Relaxed structures from a DFT study of one N2 molecule in hydrogenated amorphous silicon, with 10% H (modelled as H12Si108)

They can include metastable forms, forms that only their symmetry keeps from distorting, and reference structures, such as a clean host or a free molecule. Many lattices were held, and may come from another functional. Learned potentials proposed many of the starting structures, and made any amorphous part.

A cell of the film with one added N2 (12 H, 2 N and 108 Si atoms), relaxed in r2SCAN+rVV10:
122
Lattice="12.8895 0.1706 -0.2173 0.1676 13.565 -0.2378 -0.2162 -0.2357 13.3633" pbc="T T T"
H 11.989 3.519 -0.234
Si 12.386 2.086 -0.139
Si 4.006 8.968 0.133
Si 11.505 10.659 0.199
Si 4.784 13.235 0.184
Si 6.191 6.15 0.37
Si 8.449 5.285 0.548
H 10.987 7.07 0.502
Si 9.53 7.344 0.622
Si 0.88 11.083 0.697
H 11.267 13.48 1.041
Si 3.166 3.367 1.219
H 1.848 4.067 1.231
Si 7.224 9.925 1.19
Si 8.554 13.321 1.217
Si 6.553 12.132 1.327
Si 5.703 8.178 1.506
Si 7.13 1.82 1.727
Si 4.783 4.966 1.81
N 0.534 6.544 1.752
N 12.898 7.651 1.833
Si 2.757 10.018 1.842
Si 11.988 0.989 1.851
Si 3.17 13.39 1.899
Si 0.946 12.862 2.169
Si 8.194 3.782 2.336
Si 9.093 9.033 2.27
Si 10.882 10.542 2.521
H 10.833 6.49 2.923
Si 3.381 1.862 3.016
Si 9.668 12.585 3.164
H 12.78 4.641 3.251
Si 3.569 6.199 3.331
Si 3.881 11.66 3.272
Si 6.434 4.743 3.516
Si 2.622 8.279 3.478
Si 6.01 12.575 3.536
Si 5.609 1.426 3.597
Si 10.706 1.043 3.764
Si 4.984 8.138 3.774
Si 9.374 2.885 4.137
Si 10.511 6.728 4.36
Si 8.653 8.156 4.394
Si 12.414 10.379 4.391
Si 0.672 12.282 4.468
Si 6.711 6.861 4.634
Si 7.974 12.01 4.721
Si 0.426 4.607 4.86
Si 2.741 4.721 5.035
Si 2.733 2.314 5.232
Si 5.928 3.195 5.198
Si 1.105 8.424 5.266
Si 2.839 12.021 5.3
Si 10.102 4.691 5.389
Si 12.163 0.694 5.473
Si 12.522 6.829 5.511
Si 7.915 2.186 5.833
Si 8.63 10.044 5.854
Si 0.506 2.545 5.992
H 11.249 4.217 6.225
Si 10.942 10.703 6.199
Si 7.574 0.044 6.649
Si 3.371 0.484 6.686
Si 6.759 6.3 6.888
Si 3.328 10.416 6.931
Si 11.375 12.944 6.896
Si 5.302 4.491 7.15
Si 3.253 5.649 7.123
Si 2.766 8.112 7.052
Si 8.815 5.25 7.192
Si 5.455 -0.041 7.692
Si 12.089 7.304 7.812
Si 8.358 3.12 7.888
Si 12.119 9.651 7.914
Si 7.375 10.08 7.908
Si 5.275 11.259 8.056
Si 9.42 13.343 8.054
Si 1.289 10.696 8.208
Si 0.814 2.893 8.307
Si 6.655 7.933 8.588
Si 0.353 12.783 8.567
Si 1.923 0.847 8.651
Si 10.161 6.266 8.751
Si 6.294 3.339 8.953
Si 2.127 4.718 9.054
Si 9.768 1.882 9.213
Si 8.954 11.322 9.275
Si 2.571 7.991 9.449
Si 11.864 2.971 9.599
Si 5.506 1.209 9.685
Si 0.782 6.527 9.658
Si 8.266 6.94 9.93
Si 11.114 10.462 9.892
Si 4.853 7.624 10.096
Si 2.197 10.116 10.239
Si 4.339 11.013 10.219
Si 7.202 4.872 10.486
Si 12.326 12.482 10.451
Si 3.287 1.002 10.614
Si 10.883 4.941 10.576
H 12.537 2.199 10.695
Si 3.339 4.573 11.207
Si 12.276 6.752 11.344
Si 6.963 0.519 11.434
Si 8.98 1.77 11.377
Si 8.084 11.866 11.368
Si 5.317 5.778 11.454
Si 5.097 9.37 11.611
Si 3.415 12.598 11.577
Si 11.041 8.876 11.685
Si 8.956 4.091 11.84
Si 8.834 8.11 11.885
Si 1.317 11.541 11.91
Si 10.814 0.405 11.975
H 2.372 5.338 12.065
Si 7.283 9.818 12.25
Si 3.633 2.55 12.374
H 0.175 6.24 12.773
Si 9.847 12.322 12.895
H 2.845 7.658 13.044
H 0.735 1.553 13.119
Si 5.593 1.393 13.16

A cell of the film with one added N2 (12 H, 2 N and 108 Si atoms), relaxed in r2SCAN+rVV10:
122
Lattice="12.8895 0.1706 -0.2173 0.1676 13.565 -0.2378 -0.2162 -0.2357 13.3633" pbc="T T T"
Si 3.98 8.969 0.118
Si 11.488 10.659 0.197
Si 4.766 13.241 0.183
Si 6.188 6.173 0.376
Si 8.454 5.324 0.567
H 11.008 7.242 0.61
Si 9.524 7.404 0.657
Si 0.862 11.084 0.682
H 11.264 13.515 1.017
Si 3.159 3.358 1.213
H 1.847 4.075 1.223
N 11.396 4.457 1.245
Si 7.179 9.943 1.195
Si 8.545 13.335 1.209
N 12.181 5.248 1.272
Si 6.537 12.153 1.325
Si 5.663 8.189 1.513
Si 7.11 1.83 1.724
Si 12.018 1.003 1.816
Si 4.781 4.955 1.801
Si 2.719 10.004 1.83
Si 3.156 13.378 1.905
Si 0.933 12.843 2.179
Si 8.155 3.801 2.332
Si 9.041 9.076 2.291
Si 10.861 10.553 2.52
Si 3.363 1.857 3.017
H 10.964 6.717 2.969
Si 9.672 12.614 3.153
Si 3.527 6.168 3.303
Si 3.871 11.637 3.268
H 12.813 4.681 3.385
Si 2.485 8.206 3.396
Si 6.404 4.751 3.529
Si 5.998 12.58 3.538
Si 5.593 1.43 3.601
Si 10.721 1.081 3.729
Si 4.887 8.155 3.766
Si 9.353 2.898 4.111
Si 10.508 6.796 4.385
Si 8.604 8.175 4.403
Si 12.397 10.378 4.395
Si 0.663 12.277 4.476
Si 6.644 6.882 4.629
Si 7.975 12.034 4.714
Si 0.44 4.642 4.981
Si 2.752 4.725 5.065
Si 2.726 2.318 5.234
Si 5.919 3.195 5.21
Si 10.085 4.721 5.331
Si 1.076 8.413 5.264
Si 2.834 12.02 5.297
Si 12.151 0.706 5.461
Si 12.492 6.85 5.598
Si 7.919 2.198 5.828
Si 8.606 10.064 5.854
Si 0.509 2.542 6.023
H 11.25 4.233 6.134
Si 10.924 10.7 6.199
Si 7.573 0.058 6.649
Si 3.369 0.484 6.684
Si 6.772 6.31 6.885
Si 3.323 10.414 6.924
Si 11.361 12.948 6.881
Si 2.765 8.11 7.04
Si 3.28 5.657 7.143
Si 5.324 4.497 7.17
Si 8.844 5.274 7.179
Si 5.455 -0.037 7.689
Si 8.373 3.141 7.875
Si 12.086 7.319 7.88
Si 12.106 9.656 7.917
Si 7.366 10.089 7.912
Si 5.267 11.263 8.054
Si 9.417 13.355 8.056
Si 1.282 10.691 8.197
Si 0.83 2.888 8.327
Si 0.347 12.779 8.546
Si 6.665 7.934 8.594
Si 1.927 0.837 8.655
Si 10.168 6.258 8.788
Si 6.317 3.343 8.962
Si 2.131 4.725 9.063
Si 9.768 1.897 9.211
Si 8.942 11.332 9.275
Si 2.576 7.992 9.441
Si 11.872 2.963 9.602
Si 5.518 1.21 9.684
Si 0.794 6.531 9.704
Si 11.094 10.451 9.884
Si 8.266 6.936 9.951
Si 4.857 7.624 10.093
Si 2.192 10.115 10.229
Si 4.331 11.017 10.214
Si 12.311 12.451 10.418
Si 7.212 4.869 10.508
Si 3.294 0.997 10.611
Si 10.912 4.935 10.618
H 12.546 2.136 10.655
Si 3.34 4.578 11.212
Si 6.969 0.528 11.441
Si 8.996 1.78 11.386
Si 12.294 6.767 11.4
Si 8.07 11.869 11.369
Si 5.32 5.781 11.46
Si 5.083 9.374 11.607
Si 3.404 12.596 11.576
Si 11.028 8.881 11.686
Si 10.808 0.364 11.938
Si 8.97 4.099 11.87
Si 8.821 8.123 11.902
Si 1.302 11.537 11.894
H 2.374 5.339 12.073
Si 7.263 9.827 12.256
Si 3.625 2.55 12.367
H 12.33 3.075 12.824
H 0.158 6.319 12.874
Si 9.835 12.316 12.891
H 0.879 0.987 13.04
H 2.829 7.655 13.019
Si 12.374 1.627 13.107
Si 5.58 1.396 13.156

A cell of the film with one added N2 (12 H, 2 N and 108 Si atoms), relaxed in r2SCAN+rVV10:
122
Lattice="13.5731 0.2809 -0.1255 0.2768 13.2642 -0.0296 -0.1275 -0.0315 12.9481" pbc="T T T"
Si 12.751 11.523 0.022
Si 0.35 1.567 0.09
Si 2.933 10.128 0.096
H 12.342 10.1 0.146
H 11.315 1.027 0.165
Si 1.533 3.508 0.352
Si 7.269 3.383 0.468
Si 10.775 2.339 0.616
H 12.468 7.917 0.581
H 11.878 3.332 0.708
Si 6.836 7.293 1.144
Si 8.752 8.702 1.06
Si 0.281 7.332 1.167
Si 9.024 12.729 1.187
Si 3.376 2.324 1.273
Si 7.135 1.168 1.38
Si 7.63 10.783 1.355
Si 0.865 5.169 1.863
Si 3.119 5.797 1.883
H 11.908 5.936 1.851
Si 7.429 5.134 1.968
Si 2.916 11.341 2.147
Si 12.772 12.331 2.223
Si 0.172 0.793 2.381
Si 2.579 0.471 2.506
H 11.4 9.581 2.457
Si 10.406 1.975 2.847
Si 10.333 8.59 2.809
Si 3.932 3.922 2.936
Si 10.526 12.9 2.927
Si 1.085 8.517 3.018
Si 11.173 6.409 3.054
Si 5.691 8.094 3.088
Si 3.346 7.648 3.24
Si 0.905 10.803 3.325
Si 6.531 10.264 3.411
Si 9.281 5.212 3.452
Si 6.512 0.785 3.607
Si 12.565 2.477 3.742
Si 5.966 4.599 3.721
Si 4.429 11.074 3.902
Si 0.277 4.182 4.001
Si 4.304 0.121 4.177
Si 9.092 3.074 4.408
Si 8.744 12.849 4.564
Si 6.813 2.777 4.798
Si 6.343 6.633 4.823
Si 2.522 4.082 4.854
Si 12.578 6.131 4.927
Si 0.591 7.499 5.03
Si 9.561 8.907 5.018
Si 8.632 6.685 5.133
Si 2.69 6.524 5.23
Si 7.949 10.667 5.263
Si 1.167 11.094 5.677
N 11.424 11.5 5.69
Si 9.623 1.293 5.846
Si 11.979 1.554 5.871
Si 3.442 10.383 5.933
Si 4.423 0.686 6.437
Si 11.368 8.879 6.598
Si 0.127 9.141 6.605
N 11.045 12.015 6.612
Si 3.041 2.628 6.671
Si 3.55 8.116 6.709
Si 0.379 13.105 6.759
Si 5.584 7.171 6.92
Si 6.19 2.174 7.044
Si 11.638 6.6 7.058
Si 9.397 5.927 7.187
Si 6.845 10.781 7.416
Si 4.607 11.761 7.472
Si 1.38 1.567 7.82
Si 8.394 1.817 7.763
Si 11.56 2.668 7.926
Si 4.529 3.43 8.27
Si 9.532 3.817 8.285
Si 6.581 8.653 8.385
Si 4.809 5.736 8.62
Si 8.702 7.687 8.589
Si 10.234 9.512 8.554
Si 0.898 8.445 8.793
Si 13.442 12.754 8.838
Si 8.633 11.279 8.877
Si 13.539 3.163 9.018
Si 3.176 7.586 8.955
Si 12.792 7.129 9.117
Si 8.945 0.274 9.418
Si 11.286 0.856 9.526
Si 3.314 11.575 9.463
Si 1.676 0.23 9.674
Si 1.105 10.613 9.723
Si 0.278 4.964 10.139
Si 4.962 8.575 10.241
Si 11.337 8.601 10.419
Si 9.761 4.555 10.524
Si 6.365 5.601 10.461
Si 3.951 2.955 10.574
Si 8.517 6.514 10.571
Si 7.597 1.437 11.005
Si 12.511 2.243 10.983
H 12.347 9.48 11.069
Si 8.32 10.446 11.055
Si 6.167 3.419 11.23
Si 11.983 4.523 11.248
H 1.181 8.215 11.268
Si 4.39 10.541 11.328
Si 2.287 4.518 11.387
Si 9.305 8.366 11.739
H 9.465 11.207 11.652
Si 1.796 0.217 11.969
Si 5.451 7.041 12.028
Si 1.137 11.3 11.997
Si 8.996 2.959 12.105
H 11.623 12.166 12.091
Si 3.913 1.214 12.179
Si 6.445 11.208 12.248
Si 6.055 0.268 12.387
H 11.946 5.106 12.623
Si 3.327 6.261 12.576
Si 1.805 8 12.62
H 9.515 12.754 12.783

A cell of the film with one added N2 (12 H, 2 N and 108 Si atoms), relaxed in r2SCAN+rVV10:
122
Lattice="13.5731 0.2809 -0.1255 0.2768 13.2642 -0.0296 -0.1275 -0.0315 12.9481" pbc="T T T"
Si 12.763 11.519 0.032
Si 0.353 1.555 0.111
Si 2.948 10.12 0.095
H 11.29 1 0.185
H 12.355 10.096 0.166
Si 1.531 3.505 0.341
Si 7.26 3.377 0.475
Si 10.755 2.312 0.645
H 12.476 7.912 0.564
H 11.877 3.28 0.763
Si 8.751 8.708 1.031
Si 6.851 7.279 1.126
Si 3.382 2.321 1.248
Si 0.289 7.33 1.152
Si 9.039 12.715 1.194
Si 7.63 10.781 1.342
Si 7.148 1.159 1.392
H 11.893 5.94 1.804
Si 0.87 5.167 1.854
Si 3.131 5.794 1.851
Si 7.456 5.125 1.97
Si 2.933 11.346 2.138
Si 12.79 12.334 2.23
Si 0.189 0.795 2.406
H 11.404 9.575 2.421
Si 2.604 0.476 2.507
Si 10.329 8.593 2.773
Si 10.409 1.939 2.878
Si 3.965 3.917 2.888
Si 10.538 12.861 2.945
Si 11.169 6.413 3.013
Si 1.104 8.526 2.992
Si 5.712 8.089 3.067
Si 3.369 7.665 3.176
Si 0.927 10.81 3.317
Si 6.538 10.261 3.396
Si 9.306 5.187 3.465
Si 6.55 0.773 3.623
Si 5.987 4.592 3.714
Si 12.57 2.46 3.777
Si 4.442 11.071 3.891
Si 0.278 4.192 3.999
Si 4.336 0.113 4.175
Si 9.113 3.042 4.445
Si 8.791 12.802 4.593
Si 6.826 2.771 4.804
Si 2.562 4.069 4.789
Si 6.356 6.633 4.809
Si 12.565 6.179 4.888
Si 0.606 7.521 5.004
Si 9.564 8.927 4.981
Si 8.647 6.69 5.118
Si 2.721 6.546 5.155
Si 7.941 10.651 5.259
Si 1.192 11.101 5.666
Si 9.627 1.229 5.887
Si 11.972 1.491 5.898
Si 3.458 10.383 5.919
Si 4.436 0.668 6.438
Si 3.039 2.587 6.643
Si 11.361 9.033 6.556
Si 0.139 9.171 6.585
Si 3.563 8.119 6.674
Si 0.363 13.059 6.787
Si 5.597 7.176 6.907
Si 6.186 2.177 7.045
Si 11.611 6.73 7.017
N 0.742 4.634 7.147
Si 9.407 5.959 7.179
N 1.46 5.454 7.413
Si 6.837 10.781 7.41
Si 4.604 11.753 7.471
Si 1.368 1.556 7.834
Si 8.392 1.839 7.774
Si 11.566 2.639 7.948
Si 4.51 3.435 8.249
Si 9.557 3.834 8.277
Si 6.587 8.656 8.38
Si 10.229 9.566 8.534
Si 4.808 5.744 8.608
Si 8.713 7.716 8.577
Si 0.891 8.444 8.791
Si 3.194 7.614 8.935
Si 8.618 11.309 8.859
Si 13.422 12.731 8.863
Si 13.519 3.135 9.092
Si 12.758 7.147 9.122
Si 8.925 0.292 9.428
Si 3.307 11.57 9.462
Si 11.268 0.845 9.552
Si 1.66 0.216 9.686
Si 1.1 10.6 9.736
Si 0.178 4.96 10.233
Si 4.972 8.586 10.232
Si 6.371 5.601 10.439
Si 11.332 8.648 10.398
Si 9.743 4.552 10.529
Si 3.943 2.958 10.556
Si 8.519 6.526 10.553
Si 7.585 1.443 11.019
Si 12.476 2.22 11.035
Si 8.315 10.467 11.036
H 12.333 9.526 11.064
Si 6.159 3.425 11.23
Si 11.927 4.494 11.338
H 1.183 8.223 11.258
Si 4.394 10.544 11.324
Si 2.267 4.519 11.366
H 9.466 11.223 11.63
Si 9.303 8.385 11.711
Si 1.797 0.21 11.977
Si 5.454 7.036 12.01
Si 1.147 11.29 12.007
Si 8.989 2.957 12.12
H 11.633 12.155 12.098
Si 3.911 1.213 12.162
Si 6.444 11.217 12.241
Si 6.05 0.272 12.402
Si 3.326 6.256 12.544
Si 1.811 7.997 12.606
H 11.837 5.06 12.716
H 9.531 12.738 12.791

A cell of the film with one added N2 (12 H, 2 N and 108 Si atoms), relaxed in r2SCAN+rVV10:
122
Lattice="13.5731 0.2809 -0.1255 0.2768 13.2642 -0.0296 -0.1275 -0.0315 12.9481" pbc="T T T"
Si 12.748 11.532 0.009
Si 0.37 1.558 0.076
Si 2.938 10.126 0.07
H 12.337 10.109 0.129
H 11.326 1.045 0.176
Si 1.526 3.514 0.35
Si 7.301 3.391 0.489
H 12.469 7.913 0.573
Si 10.815 2.361 0.655
H 11.939 3.328 0.771
Si 8.75 8.704 1.036
Si 6.843 7.284 1.139
Si 0.281 7.324 1.159
Si 9.04 12.712 1.209
Si 3.368 2.342 1.282
Si 7.625 10.777 1.344
Si 7.193 1.188 1.454
H 11.892 5.917 1.829
Si 0.854 5.161 1.874
Si 3.113 5.79 1.89
Si 7.438 5.132 1.989
Si 2.925 11.341 2.109
Si 12.779 12.33 2.21
Si 0.181 0.79 2.375
H 11.409 9.561 2.426
Si 2.589 0.466 2.487
Si 10.331 8.582 2.776
Si 10.409 1.941 2.871
Si 3.928 3.923 2.951
Si 11.164 6.398 3.034
Si 1.093 8.515 3
Si 10.541 12.862 2.951
Si 5.691 8.082 3.081
Si 3.346 7.641 3.239
Si 0.915 10.801 3.287
Si 6.532 10.253 3.395
Si 9.292 5.182 3.477
Si 6.548 0.773 3.653
Si 5.969 4.591 3.729
Si 12.565 2.439 3.77
Si 4.431 11.065 3.86
Si 0.256 4.169 4.018
Si 4.315 0.11 4.149
Si 9.111 3.033 4.449
Si 8.788 12.797 4.602
Si 6.822 2.779 4.818
Si 6.35 6.63 4.821
Si 2.505 4.077 4.86
Si 12.565 6.15 4.911
Si 0.583 7.511 5.012
Si 9.559 8.918 4.98
Si 8.639 6.688 5.126
Si 2.672 6.513 5.224
Si 7.937 10.641 5.257
Si 1.164 11.09 5.632
Si 9.613 1.222 5.9
Si 11.958 1.473 5.886
Si 3.415 10.329 5.852
Si 4.404 0.67 6.401
Si 13.688 9.456 6.445
Si 11.351 9.013 6.559
Si 3.025 2.612 6.67
Si 3.546 8.097 6.692
Si 0.354 13.044 6.765
Si 5.587 7.171 6.915
Si 6.163 2.189 7.04
Si 11.617 6.705 7.02
Si 9.403 5.956 7.184
Si 6.822 10.779 7.397
Si 4.538 11.69 7.384
Si 1.361 1.534 7.805
Si 8.373 1.837 7.789
Si 11.565 2.65 7.92
Si 4.489 3.446 8.28
Si 9.549 3.831 8.274
Si 6.574 8.658 8.382
Si 10.227 9.564 8.534
Si 4.798 5.745 8.615
Si 8.705 7.72 8.572
Si 0.874 8.442 8.767
Si 13.425 12.728 8.847
Si 3.17 7.609 8.946
Si 8.618 11.311 8.859
Si -0.028 2.872 9.138
Si 12.775 7.135 9.088
N 5.058 0.48 9.302
Si 3.248 11.489 9.398
Si 8.945 0.3 9.451
Si 11.286 0.856 9.53
N 6.156 13.06 9.619
Si 1.679 0.192 9.651
Si 1.052 10.577 9.735
Si 0.275 4.969 10.117
Si 4.967 8.581 10.246
Si 11.332 8.627 10.391
Si 9.773 4.584 10.514
Si 6.371 5.6 10.454
Si 3.964 2.997 10.599
Si 8.515 6.538 10.55
Si 12.515 2.243 10.982
Si 8.314 10.484 11.043
Si 7.673 1.469 11.106
H 12.348 9.492 11.051
Si 6.194 3.422 11.247
Si 11.992 4.527 11.238
H 1.189 8.201 11.259
Si 4.386 10.56 11.301
Si 2.279 4.54 11.394
H 9.472 11.228 11.637
Si 9.297 8.394 11.712
Si 1.827 0.216 11.946
Si 5.455 7.035 12.026
Si 1.137 11.304 11.993
Si 9.053 3.021 12.149
H 11.626 12.177 12.075
Si 3.934 1.243 12.212
Si 6.438 11.248 12.247
Si 6.085 0.309 12.489
H 11.954 5.101 12.617
Si 3.33 6.266 12.586
Si 1.806 7.998 12.616
H 9.532 12.753 12.806

A cell of the film with one added N2 (12 H, 2 N and 108 Si atoms), relaxed in r2SCAN+rVV10:
122
Lattice="13.5731 0.2809 -0.1255 0.2768 13.2642 -0.0296 -0.1275 -0.0315 12.9481" pbc="T T T"
N 10.861 10.282 -0.005
Si 13.112 11.657 0.012
Si 0.367 1.576 0.11
H 13.093 10.169 0.099
H 11.308 1.024 0.219
Si 3.018 10.094 0.151
Si 1.515 3.533 0.379
Si 7.264 3.383 0.5
H 12.43 7.934 0.639
Si 10.781 2.347 0.663
H 11.897 3.326 0.742
N 10.617 10.628 1.035
Si 8.655 8.62 1.106
Si 6.759 7.233 1.194
Si 0.25 7.352 1.211
Si 8.986 12.751 1.238
Si 3.376 2.362 1.299
Si 7.111 1.183 1.427
Si 7.589 10.761 1.385
Si 0.836 5.18 1.908
Si 3.091 5.815 1.913
H 11.851 5.833 1.868
Si 7.404 5.099 2.031
Si 2.933 11.351 2.17
Si 12.816 12.371 2.237
Si 0.205 0.825 2.416
Si 2.609 0.485 2.521
H 11.477 9.317 2.65
Si 10.407 1.996 2.899
Si 10.281 8.451 2.863
Si 10.543 12.931 2.939
Si 3.903 3.944 2.976
Si 1.065 8.541 3.05
Si 11.133 6.297 3.087
Si 5.651 8.071 3.135
Si 3.31 7.655 3.282
Si 0.919 10.826 3.349
Si 6.495 10.243 3.432
Si 9.237 5.154 3.545
Si 6.526 0.753 3.652
Si 12.567 2.461 3.803
Si 5.943 4.566 3.776
Si 4.411 11.068 3.945
Si 0.26 4.183 4.059
Si 4.312 0.113 4.207
Si 9.075 3.018 4.494
Si 8.791 12.788 4.594
Si 6.793 2.74 4.846
Si 2.501 4.098 4.896
Si 6.311 6.607 4.865
Si 12.554 6.145 4.953
Si 9.523 8.881 5.046
Si 0.548 7.53 5.054
Si 8.597 6.66 5.19
Si 2.643 6.54 5.271
Si 7.931 10.635 5.266
Si 1.167 11.107 5.697
Si 9.61 1.204 5.913
Si 11.951 1.475 5.912
Si 3.427 10.385 5.972
Si 4.412 0.688 6.464
Si 13.67 9.472 6.496
Si 11.331 9.01 6.605
Si 3.022 2.626 6.695
Si 3.523 8.123 6.744
Si 0.347 13.058 6.81
Si 5.555 7.172 6.95
Si 6.175 2.165 7.09
Si 11.612 6.702 7.059
Si 9.399 5.942 7.231
Si 6.833 10.781 7.413
Si 4.61 11.767 7.486
Si 1.353 1.558 7.825
Si 8.384 1.82 7.806
Si 11.549 2.64 7.953
Si 4.51 3.437 8.29
Si 9.539 3.819 8.314
Si 6.569 8.657 8.398
Si 4.776 5.743 8.645
Si 8.694 7.71 8.609
Si 10.217 9.55 8.59
Si 0.873 8.477 8.824
Si 8.602 11.302 8.876
Si 13.452 12.764 8.906
Si 13.528 3.159 9.034
Si 3.151 7.597 8.991
Si 12.768 7.151 9.125
Si 8.933 0.281 9.462
Si 3.339 11.593 9.479
Si 11.277 0.853 9.575
Si 1.703 0.256 9.689
Si 1.141 10.639 9.754
Si 0.252 4.974 10.137
Si 4.961 8.57 10.262
Si 11.307 8.588 10.447
Si 6.339 5.613 10.478
Si 3.961 3.016 10.597
Si 9.745 4.563 10.555
Si 8.481 6.517 10.577
Si 7.603 1.452 11.048
Si 12.508 2.253 11.014
Si 8.257 10.456 11.04
H 12.332 9.418 11.137
Si 6.18 3.44 11.252
Si 11.971 4.533 11.267
H 1.133 8.276 11.308
Si 4.404 10.534 11.344
Si 2.256 4.541 11.405
H 9.361 11.327 11.554
Si 9.238 8.357 11.757
Si 1.899 0.336 11.97
Si 1.409 11.419 11.987
H 11.922 12.147 12.049
Si 5.412 7.028 12.057
Si 3.976 1.31 12.207
Si 9.003 2.97 12.151
Si 6.425 11.221 12.273
Si 6.063 0.281 12.422
H 11.947 5.117 12.642
Si 3.275 6.287 12.597
Si 1.76 8.032 12.652
H 9.456 12.754 12.818

A cell of the film with one added N2 (12 H, 2 N and 108 Si atoms), relaxed in r2SCAN+rVV10:
122
Lattice="13.5731 0.2809 -0.1255 0.2768 13.2642 -0.0296 -0.1275 -0.0315 12.9481" pbc="T T T"
Si 12.783 11.57 0.043
Si 0.373 1.62 0.058
Si 2.927 10.142 0.095
H 11.29 1.077 0.276
Si 1.549 3.552 0.337
H 12.488 10.128 0.262
Si 7.262 3.391 0.464
H 12.467 7.827 0.481
Si 10.788 2.436 0.637
H 11.937 3.374 0.651
Si 0.266 7.32 1.145
Si 6.826 7.264 1.139
Si 8.766 8.633 1.056
Si 3.398 2.364 1.249
Si 9.028 12.795 1.199
Si 7.106 1.19 1.385
Si 7.673 10.771 1.363
Si 0.87 5.176 1.89
H 11.87 5.441 1.863
Si 3.116 5.833 1.874
Si 7.416 5.107 1.993
Si 2.908 11.374 2.136
N 10.578 10.666 2.193
Si 12.82 12.548 2.185
Si 0.245 0.926 2.361
H 11.672 8.717 2.385
Si 2.621 0.515 2.495
Si 10.372 8.1 2.742
Si 10.407 2.256 2.89
Si 3.928 3.955 2.925
Si 10.58 13.23 2.88
Si 1.034 8.575 2.971
Si 11.158 5.974 3.058
Si 5.674 8.091 3.07
Si 3.314 7.696 3.219
N 10.756 10.763 3.307
Si 0.867 10.877 3.286
Si 6.52 10.258 3.387
Si 6.506 0.773 3.61
Si 9.177 5.103 3.588
Si 5.952 4.589 3.74
Si 12.592 2.524 3.781
Si 4.418 11.07 3.887
Si 0.333 4.198 4.065
Si 4.307 0.111 4.179
Si 8.781 12.84 4.503
Si 9.018 3.029 4.579
Si 6.739 2.742 4.826
Si 6.323 6.639 4.819
Si 2.561 4.112 4.87
Si 12.576 6.126 4.932
Si 9.62 8.833 4.915
Si 0.54 7.543 4.977
Si 2.649 6.568 5.207
Si 8.608 6.688 5.162
Si 8.007 10.632 5.18
Si 1.167 11.113 5.637
Si 9.617 1.178 5.888
Si 11.958 1.491 5.865
Si 3.433 10.388 5.917
Si 4.413 0.675 6.44
Si 13.682 9.471 6.44
Si 11.351 8.997 6.552
Si 3.039 2.625 6.669
Si 3.527 8.132 6.697
Si 0.352 13.065 6.758
Si 5.559 7.179 6.91
Si 11.626 6.699 7.04
Si 6.169 2.153 7.073
Si 9.406 5.949 7.196
Si 6.881 10.78 7.361
Si 4.619 11.747 7.451
Si 1.358 1.557 7.791
Si 8.387 1.81 7.778
Si 11.552 2.648 7.91
Si 4.514 3.43 8.276
Si 9.538 3.82 8.268
Si 6.577 8.665 8.358
Si 10.229 9.55 8.534
Si 4.794 5.742 8.611
Si 8.7 7.714 8.575
Si 0.889 8.479 8.766
Si 13.441 12.753 8.844
Si 3.165 7.603 8.946
Si 8.63 11.301 8.861
Si 13.533 3.169 8.991
Si 12.789 7.167 9.103
Si 8.942 0.284 9.443
Si 11.284 0.859 9.534
Si 3.336 11.584 9.459
Si 1.685 0.238 9.655
Si 1.119 10.628 9.725
Si 0.274 4.983 10.094
Si 4.964 8.588 10.228
Si 6.36 5.607 10.442
Si 11.333 8.635 10.409
Si 9.756 4.567 10.505
Si 8.51 6.525 10.545
Si 3.945 2.973 10.572
Si 7.601 1.446 11.027
Si 12.505 2.269 10.971
Si 8.325 10.461 11.042
H 12.321 9.524 11.084
Si 6.165 3.429 11.224
Si 11.982 4.552 11.213
H 1.173 8.239 11.259
Si 4.399 10.545 11.337
Si 2.281 4.551 11.363
H 9.471 11.217 11.646
Si 9.295 8.369 11.72
Si 1.808 0.247 11.95
Si 5.451 7.042 12.015
Si 1.15 11.336 11.992
Si 9 2.987 12.106
H 11.596 12.083 12.091
Si 3.923 1.232 12.168
Si 6.464 11.204 12.26
Si 6.052 0.267 12.396
H 11.958 5.153 12.579
Si 3.324 6.283 12.558
Si 1.795 8.01 12.61
H 9.482 12.782 12.775
